Relaxed surfaces of Pt5Pd2Hg2Bi4Te2 (R-3m)

Miller indices refer to the conventional cell with roughly a = 4.3 Å, c = 62.2 Å. A slab's termination, or an adsorbate's site, needn't be the most stable one. Unless it was free, the lattice is the bulk crystal's, which may come from another functional.

A (0001) slab (4 Bi, 2 Hg, 2 Pd, 5 Pt and 2 Te atoms), relaxed in RPBE:
15
Lattice="4.4141 0 0 -2.2071 3.8227 0 0 0 33.961" pbc="T T F"
Hg 0 0 7.168
Pd 0 2.548 8.562
Te 2.207 1.274 10.041
Pt 0 2.548 11.32
Bi 0 0 12.723
Pt 0 2.548 14.161
Bi 2.207 1.274 15.574
Pt 0 2.548 16.98
Bi 0 0 18.387
Pt 0 2.548 19.8
Bi 2.207 1.274 21.238
Pt 0 2.548 22.641
Te 0 0 23.92
Pd 0 2.548 25.399
Hg 2.207 1.274 26.793

A (0001) slab with O added as an adsorbate (12 Bi, 6 Hg, 1 O, 6 Pd, 15 Pt and 6 Te atoms), relaxed in RPBE with the first 36 atoms held:
46
Lattice="0 7.6455 0 -6.6212 3.8227 0 0 0 33.961" pbc="T T F"
Hg 0 0 5.918
Hg -2.207 3.823 5.918
Hg -4.414 7.645 5.918
Pd -4.414 2.548 7.312
Pd 0 2.548 7.312
Pd -2.207 6.371 7.312
Te -2.207 1.274 8.791
Te -4.414 5.097 8.791
Te 0 5.097 8.791
Pt -4.414 2.548 10.07
Pt 0 2.548 10.07
Pt -2.207 6.371 10.07
Bi 0 0 11.473
Bi -2.207 3.823 11.473
Bi -4.414 7.645 11.473
Pt -4.414 2.548 12.911
Pt 0 2.548 12.911
Pt -2.207 6.371 12.911
Bi -2.207 1.274 14.324
Bi -4.414 5.097 14.324
Bi 0 5.097 14.324
Pt -4.414 2.548 15.73
Pt 0 2.548 15.73
Pt -2.207 6.371 15.73
Bi 0 0 17.137
Bi -2.207 3.823 17.137
Bi -4.414 7.645 17.137
Pt -4.414 2.548 18.55
Pt 0 2.548 18.55
Pt -2.207 6.371 18.55
Bi -2.207 1.274 19.988
Bi -4.414 5.097 19.988
Bi 0 5.097 19.988
Pt -4.414 2.548 21.391
Pt 0 2.548 21.391
Pt -2.207 6.371 21.391
Te -6.62 3.823 22.46
Te -2.194 3.829 22.7
Te -4.402 7.654 22.7
Pd -3.816 2.215 24.165
Pd -2.714 6.079 24.164
Pd -6.611 7.056 24.165
Hg -1.767 1.057 25.498
Hg -4.758 4.898 25.486
Hg -6.589 9.41 25.498
O -6.565 3.855 26.278

A (0001) slab with O added as an adsorbate (12 Bi, 6 Hg, 1 O, 6 Pd, 15 Pt and 6 Te atoms), relaxed in RPBE with the first 36 atoms held:
46
Lattice="0 7.6455 0 -6.6212 3.8227 0 0 0 33.961" pbc="T T F"
Hg 0 0 5.918
Hg -2.207 3.823 5.918
Hg -4.414 7.645 5.918
Pd -4.414 2.548 7.312
Pd 0 2.548 7.312
Pd -2.207 6.371 7.312
Te -2.207 1.274 8.791
Te -4.414 5.097 8.791
Te 0 5.097 8.791
Pt -4.414 2.548 10.07
Pt 0 2.548 10.07
Pt -2.207 6.371 10.07
Bi 0 0 11.473
Bi -2.207 3.823 11.473
Bi -4.414 7.645 11.473
Pt -4.414 2.548 12.911
Pt 0 2.548 12.911
Pt -2.207 6.371 12.911
Bi -2.207 1.274 14.324
Bi -4.414 5.097 14.324
Bi 0 5.097 14.324
Pt -4.414 2.548 15.73
Pt 0 2.548 15.73
Pt -2.207 6.371 15.73
Bi 0 0 17.137
Bi -2.207 3.823 17.137
Bi -4.414 7.645 17.137
Pt -4.414 2.548 18.55
Pt 0 2.548 18.55
Pt -2.207 6.371 18.55
Bi -2.207 1.274 19.988
Bi -4.414 5.097 19.988
Bi 0 5.097 19.988
Pt -4.414 2.548 21.391
Pt 0 2.548 21.391
Pt -2.207 6.371 21.391
Te 0 0.014 22.714
Te -2.195 3.816 22.714
Te -4.426 7.639 22.714
Pd 0 2.548 24.043
Pd -4.414 2.548 24.195
Pd -2.207 6.371 24.195
Hg -4.389 5.082 25.652
Hg 0 5.126 25.652
Hg -2.232 8.905 25.652
O 0 2.548 26.069

A (0001) slab with O2H added as an adsorbate (12 Bi, 1 H, 6 Hg, 2 O, 6 Pd, 15 Pt and 6 Te atoms), relaxed in RPBE with the first 36 atoms held:
48
Lattice="0 7.6455 0 -6.6212 3.8227 0 0 0 33.961" pbc="T T F"
Hg 0 0 5.918
Hg -2.207 3.823 5.918
Hg -4.414 7.645 5.918
Pd -4.414 2.548 7.312
Pd 0 2.548 7.312
Pd -2.207 6.371 7.312
Te -2.207 1.274 8.791
Te -4.414 5.097 8.791
Te 0 5.097 8.791
Pt -4.414 2.548 10.07
Pt 0 2.548 10.07
Pt -2.207 6.371 10.07
Bi 0 0 11.473
Bi -2.207 3.823 11.473
Bi -4.414 7.645 11.473
Pt -4.414 2.548 12.911
Pt 0 2.548 12.911
Pt -2.207 6.371 12.911
Bi -2.207 1.274 14.324
Bi -4.414 5.097 14.324
Bi 0 5.097 14.324
Pt -4.414 2.548 15.73
Pt 0 2.548 15.73
Pt -2.207 6.371 15.73
Bi 0 0 17.137
Bi -2.207 3.823 17.137
Bi -4.414 7.645 17.137
Pt -4.414 2.548 18.55
Pt 0 2.548 18.55
Pt -2.207 6.371 18.55
Bi -2.207 1.274 19.988
Bi -4.414 5.097 19.988
Bi 0 5.097 19.988
Pt -4.414 2.548 21.391
Pt 0 2.548 21.391
Pt -2.207 6.371 21.391
Te -2.196 3.811 22.458
Te -6.597 3.864 22.642
Te -4.45 7.668 22.731
Pd -5.947 5.828 24.24
Pd -2.174 6.965 24.175
Pd -4.846 10.162 24.186
Hg -3.586 4.783 25.419
Hg -0.515 5.374 25.61
Hg -2.785 9.177 25.826
O -5.983 7.161 26.027
O -6.459 6.434 27.226
H -5.668 6.506 27.794

A (0001) slab (12 Bi, 6 Hg, 6 Pd, 15 Pt and 6 Te atoms), relaxed in RPBE with the first 36 atoms held:
45
Lattice="0 7.6455 0 -6.6212 3.8227 0 0 0 33.961" pbc="T T F"
Hg 0 0 5.918
Hg -2.207 3.823 5.918
Hg -4.414 7.645 5.918
Pd -4.414 2.548 7.312
Pd 0 2.548 7.312
Pd -2.207 6.371 7.312
Te -2.207 1.274 8.791
Te -4.414 5.097 8.791
Te 0 5.097 8.791
Pt -4.414 2.548 10.07
Pt 0 2.548 10.07
Pt -2.207 6.371 10.07
Bi 0 0 11.473
Bi -2.207 3.823 11.473
Bi -4.414 7.645 11.473
Pt -4.414 2.548 12.911
Pt 0 2.548 12.911
Pt -2.207 6.371 12.911
Bi -2.207 1.274 14.324
Bi -4.414 5.097 14.324
Bi 0 5.097 14.324
Pt -4.414 2.548 15.73
Pt 0 2.548 15.73
Pt -2.207 6.371 15.73
Bi 0 0 17.137
Bi -2.207 3.823 17.137
Bi -4.414 7.645 17.137
Pt -4.414 2.548 18.55
Pt 0 2.548 18.55
Pt -2.207 6.371 18.55
Bi -2.207 1.274 19.988
Bi -4.414 5.097 19.988
Bi 0 5.097 19.988
Pt -4.414 2.548 21.391
Pt 0 2.548 21.391
Pt -2.207 6.371 21.391
Te 0 0.001 22.435
Te -2.216 3.841 22.715
Te -4.422 7.663 22.713
Pd -4.053 2.355 24.184
Pd -0.007 3.07 24.184
Pd -2.617 6.172 24.183
Hg -1.754 1.057 25.4
Hg -4.901 4.875 25.419
Hg -0.026 5.677 25.451
